Relaxed structures from a DFT study of NbCl5 adsorbed on hydroxylated monoclinic ZrO2(-111), with 4.5 bridging OH per nm²

They can include metastable forms and reference structures, such as a clean host or a free molecule. Learned potentials proposed many of the starting structures, and made any amorphous part.

A slab (Cl5H12NbO78Zr36), relaxed in r2SCAN+rVV10 with the first 45 atoms held:
132
Lattice="11.9703 0 0 -4.9808 11.1149 0 0 0 31" pbc="T T F"
H 0.136 2.003 5.001
H 6.455 5.707 5.001
H 0.808 9.414 5
H 7.439 2.711 5.131
H 1.79 6.416 5.131
H -3.862 10.115 5.135
O -0.314 2.757 5.399
O 6.005 6.461 5.4
O 0.357 10.167 5.4
O 7.946 3.331 5.665
O 2.297 7.037 5.664
O -3.355 10.739 5.665
O 10.665 0.424 6.316
O 5.014 4.129 6.315
O -0.636 7.834 6.316
O 4.149 0.677 6.63
O 8.146 0.699 6.563
Zr 9.684 2.355 6.648
O -1.501 4.382 6.631
O 2.496 4.404 6.561
Zr 4.033 6.059 6.648
O -3.155 8.109 6.562
O 4.819 8.087 6.63
Zr -1.617 9.764 6.647
Zr 3.741 2.632 7.046
Zr -1.91 6.337 7.046
Zr 4.411 10.042 7.046
Zr 6.226 0.108 7.101
Zr 0.575 3.813 7.1
Zr 6.894 7.518 7.101
O 1.75 2.014 7.175
O 8.07 5.719 7.178
O 2.42 9.424 7.178
Zr 0.501 0.4 7.405
Zr 6.821 4.106 7.405
Zr 1.17 7.811 7.405
O 5.89 2.14 7.743
O 0.24 5.845 7.743
O 6.559 9.55 7.743
O -0.659 2.231 8.026
O 5.661 5.936 8.027
O 0.011 9.641 8.027
O 8.57 3.07 8.241
O 2.919 6.775 8.241
O -2.731 10.48 8.24
O 3.807 3.03 8.985
O -1.845 6.735 8.977
O 4.462 10.414 8.99
O 6.681 0.194 9.314
O 1.036 3.91 9.318
O 7.35 7.607 9.31
O 0.241 0.316 9.546
O 6.555 4.014 9.545
O 0.91 7.724 9.543
Zr -0.096 5.743 9.847
Zr 6.234 9.442 9.84
Zr 5.56 2.03 9.852
O 4.241 0.469 10.005
O -1.408 4.164 9.986
O 4.921 7.873 10.022
Zr -0.284 2.344 10.164
Zr 6.046 6.039 10.161
Zr 0.381 9.747 10.169
Zr 8.623 3.546 10.255
Zr 2.976 7.284 10.278
Zr -2.684 10.975 10.262
O 9.743 1.713 10.417
O -1.558 9.14 10.43
O 4.104 5.453 10.462
Zr 8.414 0.146 10.589
Zr 2.782 3.87 10.571
Zr -2.876 7.568 10.574
O 8.104 5.574 10.847
O 1.782 1.89 10.875
O 2.424 9.29 10.885
O 7.3 1.976 11.114
O 1.678 5.714 11.097
O -4.001 9.407 11.107
O 4.535 2.894 11.449
O -1.169 6.544 11.423
O 5.199 10.282 11.439
O -0.221 2.853 12.178
O 6.139 6.53 12.206
O 0.445 10.293 12.2
O 8.997 3.644 12.377
O -2.322 11.086 12.388
O 3.401 7.489 12.491
O 8.109 0.01 12.702
O 2.462 3.786 12.675
O -3.203 7.458 12.675
O 0.859 7.593 12.938
Zr 1.519 1.81 13.022
Zr 7.909 5.45 12.997
Zr 2.09 9.192 13.05
O 0.257 0.197 13.208
O 6.573 3.884 13.205
Zr 7.73 2.078 13.326
Zr 2.055 5.795 13.274
Zr -3.538 9.501 13.312
Zr 4.582 3.314 13.39
Zr -1.08 6.99 13.37
Zr 5.293 10.724 13.354
O 0.17 5.216 13.747
O 5.799 1.536 13.819
O 9.843 1.528 13.769
Zr -1.342 3.549 13.779
Zr 5.095 7.2 13.795
O 6.459 8.938 13.798
O -1.494 8.954 13.762
Zr -0.712 11.001 13.786
O 4.147 5.333 13.852
O 3.309 1.8 14.096
O -2.307 5.448 14.104
O 3.94 9.256 14.369
O 0.367 2.57 14.725
O 6.863 6.247 14.662
O 0.996 10.001 14.693
O 8.621 3.134 14.997
O 2.352 7.13 14.975
O -2.67 10.586 15.003
H 0.884 3.143 15.316
H 3.792 9.257 15.328
H 1.863 0.199 15.45
H 8.174 3.856 15.451
H 7.12 6.393 15.575
H 1.181 9.784 15.62
Cl 2.334 4.503 16.212
Cl 4.763 7.13 16.548
Cl -0.141 6.935 16.711
Nb 2.207 6.894 16.765
Cl 2.294 9.199 17.386
Cl 2.61 6.186 18.965

A slab (Cl5H12NbO78Zr36), relaxed in r2SCAN+rVV10 with the first 45 atoms held:
132
Lattice="11.9703 0 0 -4.9808 11.1149 0 0 0 31" pbc="T T F"
H 0.136 2.003 5.001
H 6.455 5.707 5.001
H 0.808 9.414 5
H 7.439 2.711 5.131
H 1.79 6.416 5.131
H -3.862 10.115 5.135
O -0.314 2.757 5.399
O 6.005 6.461 5.4
O 0.357 10.167 5.4
O 7.946 3.331 5.665
O 2.297 7.037 5.664
O -3.355 10.739 5.665
O 10.665 0.424 6.316
O 5.014 4.129 6.315
O -0.636 7.834 6.316
O 4.149 0.677 6.63
O 8.146 0.699 6.563
Zr 9.684 2.355 6.648
O -1.501 4.382 6.631
O 2.496 4.404 6.561
Zr 4.033 6.059 6.648
O -3.155 8.109 6.562
O 4.819 8.087 6.63
Zr -1.617 9.764 6.647
Zr 3.741 2.632 7.046
Zr -1.91 6.337 7.046
Zr 4.411 10.042 7.046
Zr 6.226 0.108 7.101
Zr 0.575 3.813 7.1
Zr 6.894 7.518 7.101
O 1.75 2.014 7.175
O 8.07 5.719 7.178
O 2.42 9.424 7.178
Zr 0.501 0.4 7.405
Zr 6.821 4.106 7.405
Zr 1.17 7.811 7.405
O 5.89 2.14 7.743
O 0.24 5.845 7.743
O 6.559 9.55 7.743
O -0.659 2.231 8.026
O 5.661 5.936 8.027
O 0.011 9.641 8.027
O 8.57 3.07 8.241
O 2.919 6.775 8.241
O -2.731 10.48 8.24
O 3.795 3.005 8.986
O -1.851 6.73 8.993
O 4.473 10.438 8.971
O 6.668 0.197 9.307
O 1.034 3.885 9.326
O 7.363 7.604 9.317
O 0.253 0.311 9.549
O 6.571 4.034 9.546
O 0.904 7.726 9.542
Zr 5.56 2.039 9.84
Zr 6.231 9.436 9.836
Zr -0.102 5.741 9.87
O -1.405 4.168 10.004
O 4.915 7.873 9.99
O 4.245 0.466 10.064
Zr -0.275 2.328 10.18
Zr 6.041 6.056 10.167
Zr 2.968 7.263 10.247
Zr 0.397 9.743 10.164
Zr 8.624 3.567 10.256
Zr -2.677 10.952 10.283
O 9.746 1.731 10.42
O 4.093 5.432 10.412
O -1.552 9.145 10.439
Zr 8.419 0.166 10.554
Zr 2.77 3.868 10.578
Zr -2.848 7.561 10.603
O 1.808 1.841 10.919
O 8.106 5.605 10.911
O 2.449 9.291 10.851
O 7.301 2.003 11.089
O 1.656 5.705 11.092
O -3.998 9.39 11.11
O 4.547 2.91 11.428
O 5.16 10.268 11.397
O -1.115 6.59 11.474
O -0.206 2.859 12.179
O 6.1 6.565 12.185
O 0.446 10.195 12.205
O 8.99 3.647 12.376
O 3.325 7.366 12.376
O -2.289 10.994 12.575
O 8.096 0.061 12.656
O 2.438 3.763 12.672
O -3.094 7.56 12.751
O 0.208 0.186 13.014
Zr 7.811 5.505 13.038
Zr 2.214 9.166 13.007
Zr 1.513 1.786 13.056
O 0.89 7.59 13.211
Zr 7.814 2.108 13.298
O 6.597 3.909 13.257
Zr 2.08 5.797 13.305
Zr -3.673 9.502 13.315
Zr 5.218 10.686 13.326
Zr 4.581 3.331 13.354
Zr -1.054 6.937 13.492
O 5.848 1.561 13.749
O 0.137 5.174 13.7
O 6.429 8.903 13.703
Zr 4.501 0.037 13.776
O 9.84 1.523 13.768
Zr -1.349 3.557 13.761
O 4.17 5.26 13.752
Zr 4.941 7.264 13.784
O 3.341 1.821 14.104
O -2.359 5.445 14.071
O 3.985 9.175 14.104
O -1.63 8.986 14.46
O 1.175 10.027 14.634
O 0.369 2.591 14.724
O 6.673 6.306 14.721
O 8.673 3.137 15.013
O 2.945 6.848 14.99
H 7.201 6.794 15.375
H 0.289 1.971 15.459
H 8.241 3.876 15.455
H 2.458 7.503 15.505
H 1.357 9.995 15.585
Cl -3.766 10.622 15.673
O -0.911 11.014 15.898
Cl -0.393 6.904 16.107
H 3.509 0.6 16.249
Nb -1.471 9.114 16.432
Cl -3.318 7.617 16.779
Cl 0.659 9.28 17.565
Cl -2.248 10.089 18.424

A slab (Cl5H12NbO78Zr36), relaxed in r2SCAN+rVV10 with the first 45 atoms held:
132
Lattice="11.9703 0 0 -4.9808 11.1149 0 0 0 31" pbc="T T F"
H 0.136 2.003 5.001
H 6.455 5.707 5.001
H 0.808 9.414 5
H 7.439 2.711 5.131
H 1.79 6.416 5.131
H -3.862 10.115 5.135
O -0.314 2.757 5.399
O 6.005 6.461 5.4
O 0.357 10.167 5.4
O 7.946 3.331 5.665
O 2.297 7.037 5.664
O -3.355 10.739 5.665
O 10.665 0.424 6.316
O 5.014 4.129 6.315
O -0.636 7.834 6.316
O 4.149 0.677 6.63
O 8.146 0.699 6.563
Zr 9.684 2.355 6.648
O -1.501 4.382 6.631
O 2.496 4.404 6.561
Zr 4.033 6.059 6.648
O -3.155 8.109 6.562
O 4.819 8.087 6.63
Zr -1.617 9.764 6.647
Zr 3.741 2.632 7.046
Zr -1.91 6.337 7.046
Zr 4.411 10.042 7.046
Zr 6.226 0.108 7.101
Zr 0.575 3.813 7.1
Zr 6.894 7.518 7.101
O 1.75 2.014 7.175
O 8.07 5.719 7.178
O 2.42 9.424 7.178
Zr 0.501 0.4 7.405
Zr 6.821 4.106 7.405
Zr 1.17 7.811 7.405
O 5.89 2.14 7.743
O 0.24 5.845 7.743
O 6.559 9.55 7.743
O -0.659 2.231 8.026
O 5.661 5.936 8.027
O 0.011 9.641 8.027
O 8.57 3.07 8.241
O 2.919 6.775 8.241
O -2.731 10.48 8.24
O 3.792 3.002 8.989
O -1.849 6.725 8.99
O 4.464 10.413 8.984
O 6.674 0.196 9.311
O 1.032 3.892 9.323
O 7.362 7.607 9.323
O 0.251 0.311 9.546
O 6.562 4.02 9.545
O 0.906 7.726 9.545
Zr 5.561 2.036 9.843
Zr 6.222 9.437 9.836
Zr -0.096 5.739 9.866
O 4.24 0.466 10.034
O -1.402 4.167 10.024
O 4.917 7.878 10.028
Zr -0.282 2.335 10.171
Zr 6.042 6.044 10.169
Zr 0.395 9.745 10.163
Zr 8.619 3.556 10.26
Zr 2.966 7.255 10.254
Zr -2.674 10.972 10.277
O 9.735 1.732 10.393
O 4.087 5.426 10.401
O -1.557 9.147 10.461
Zr 8.424 0.167 10.575
Zr 2.77 3.861 10.585
Zr -2.846 7.542 10.598
O 1.774 1.862 10.905
O 8.106 5.58 10.89
O 2.456 9.283 10.864
O 7.298 1.992 11.103
O 1.654 5.698 11.104
O -4.009 9.397 11.124
O 4.54 2.892 11.441
O 5.244 10.367 11.42
O -1.111 6.582 11.461
O -0.238 2.774 12.208
O 6.077 6.48 12.181
O 0.481 10.28 12.18
O 8.983 3.633 12.389
O 3.327 7.359 12.386
O -2.385 11.074 12.486
O 8.108 0.043 12.667
O 2.426 3.75 12.684
O -3.157 7.457 12.718
Zr 7.817 5.477 13.034
Zr 2.21 9.164 13.018
Zr 1.503 1.784 13.065
O 0.902 7.577 13.23
Zr -3.674 9.448 13.246
Zr 7.798 2.09 13.32
O 6.588 3.881 13.277
Zr 2.084 5.785 13.322
Zr 4.582 3.303 13.374
Zr 5.221 10.655 13.375
O 0.28 0.133 13.547
Zr -1.052 6.893 13.485
O 6.385 8.837 13.554
Zr 4.466 0.013 13.751
O 5.848 1.542 13.798
O 9.831 1.506 13.793
Zr -1.367 3.524 13.802
O 0.141 5.173 13.752
O 4.164 5.232 13.765
Zr 4.946 7.234 13.776
O -1.536 9.135 13.822
O 3.328 1.778 14.101
O -2.356 5.412 14.104
O 3.976 9.17 14.134
O 1.16 10.021 14.637
O 6.682 6.292 14.729
O 0.384 2.631 14.763
H -1.408 8.932 14.768
O 8.67 3.119 15.035
O 2.955 6.83 15.008
H 7.204 6.882 15.298
H 0.282 1.998 15.482
H 8.243 3.866 15.47
H 2.492 7.517 15.498
H 1.255 9.963 15.591
O -1.001 7.54 15.666
Cl -3.729 8.755 15.907
Cl -1.135 10.721 16.334
Nb -1.526 8.18 17.267
Cl -2.29 6.163 18.032
Cl 0.562 8.337 18.207
Cl -2.686 9.394 18.929

A slab (Cl5H12NbO78Zr36), relaxed in r2SCAN+rVV10 with the first 45 atoms held:
132
Lattice="11.9703 0 0 -4.9808 11.1149 0 0 0 31" pbc="T T F"
H 0.136 2.003 5.001
H 6.455 5.707 5.001
H 0.808 9.414 5
H 7.439 2.711 5.131
H 1.79 6.416 5.131
H -3.862 10.115 5.135
O -0.314 2.757 5.399
O 6.005 6.461 5.4
O 0.357 10.167 5.4
O 7.946 3.331 5.665
O 2.297 7.037 5.664
O -3.355 10.739 5.665
O 10.665 0.424 6.316
O 5.014 4.129 6.315
O -0.636 7.834 6.316
O 4.149 0.677 6.63
O 8.146 0.699 6.563
Zr 9.684 2.355 6.648
O -1.501 4.382 6.631
O 2.496 4.404 6.561
Zr 4.033 6.059 6.648
O -3.155 8.109 6.562
O 4.819 8.087 6.63
Zr -1.617 9.764 6.647
Zr 3.741 2.632 7.046
Zr -1.91 6.337 7.046
Zr 4.411 10.042 7.046
Zr 6.226 0.108 7.101
Zr 0.575 3.813 7.1
Zr 6.894 7.518 7.101
O 1.75 2.014 7.175
O 8.07 5.719 7.178
O 2.42 9.424 7.178
Zr 0.501 0.4 7.405
Zr 6.821 4.106 7.405
Zr 1.17 7.811 7.405
O 5.89 2.14 7.743
O 0.24 5.845 7.743
O 6.559 9.55 7.743
O -0.659 2.231 8.026
O 5.661 5.936 8.027
O 0.011 9.641 8.027
O 8.57 3.07 8.241
O 2.919 6.775 8.241
O -2.731 10.48 8.24
O 3.793 2.996 8.984
O -1.855 6.729 8.993
O 4.465 10.425 8.976
O 6.668 0.193 9.307
O 1.032 3.881 9.327
O 7.363 7.602 9.319
O 0.251 0.308 9.547
O 6.573 4.032 9.546
O 0.905 7.73 9.54
Zr 5.56 2.035 9.839
Zr 6.234 9.435 9.84
Zr -0.105 5.743 9.869
O -1.405 4.168 10.012
O 4.918 7.877 10.011
O 4.246 0.462 10.08
Zr -0.278 2.325 10.171
Zr 6.043 6.053 10.168
Zr 2.966 7.269 10.248
Zr 0.398 9.743 10.166
Zr 8.623 3.563 10.257
Zr -2.678 10.936 10.285
O 9.739 1.731 10.402
O 4.089 5.437 10.4
O -1.55 9.138 10.433
Zr 8.42 0.164 10.561
Zr 2.773 3.873 10.57
Zr -2.85 7.561 10.61
O 1.805 1.822 10.921
O 8.111 5.602 10.916
O 2.442 9.293 10.867
O 7.299 1.994 11.094
O 1.657 5.713 11.082
O -4.003 9.39 11.117
O 4.559 2.931 11.412
O 5.187 10.31 11.401
O -1.113 6.595 11.469
O -0.224 2.81 12.178
O 6.093 6.523 12.187
O 0.436 10.2 12.222
O 8.983 3.631 12.378
O 3.319 7.369 12.38
O 2.428 3.768 12.649
O -2.309 10.938 12.593
O 8.087 0.044 12.665
O -3.082 7.553 12.765
Zr 1.503 1.78 13.04
Zr 7.808 5.488 13.042
Zr 2.202 9.163 13.033
O 0.229 0.166 13.208
O 0.887 7.584 13.214
Zr 7.81 2.093 13.308
Zr 4.582 3.321 13.34
O 6.601 3.887 13.281
Zr 2.079 5.787 13.291
Zr 5.21 10.665 13.34
Zr -3.674 9.473 13.37
Zr -1.048 6.916 13.493
O 0.129 5.151 13.638
O 6.399 8.863 13.618
O 5.839 1.532 13.741
O 4.164 5.247 13.738
Zr 4.489 0.014 13.785
O 9.832 1.51 13.765
Zr -1.356 3.54 13.764
Zr 4.936 7.251 13.781
O 3.333 1.809 14.009
O -2.359 5.427 14.066
O 3.977 9.167 14.126
O -1.634 8.988 14.54
O 0.386 2.605 14.725
O 6.671 6.307 14.716
O 1.15 10.006 14.68
O 8.685 3.124 15.022
O 2.947 6.825 14.987
H 7.185 6.725 15.427
H 0.332 2.023 15.491
H 8.261 3.866 15.467
H 2.454 7.466 15.513
H 1.124 9.714 15.604
Cl -3.886 10.149 15.88
Cl -0.336 6.783 16.06
Cl 3.94 0.282 16.325
Nb -1.606 8.896 16.529
Cl 8.725 7.173 16.88
O 0.197 9.077 17.233
H 0.276 9.866 17.786
Cl -2.295 9.625 18.668
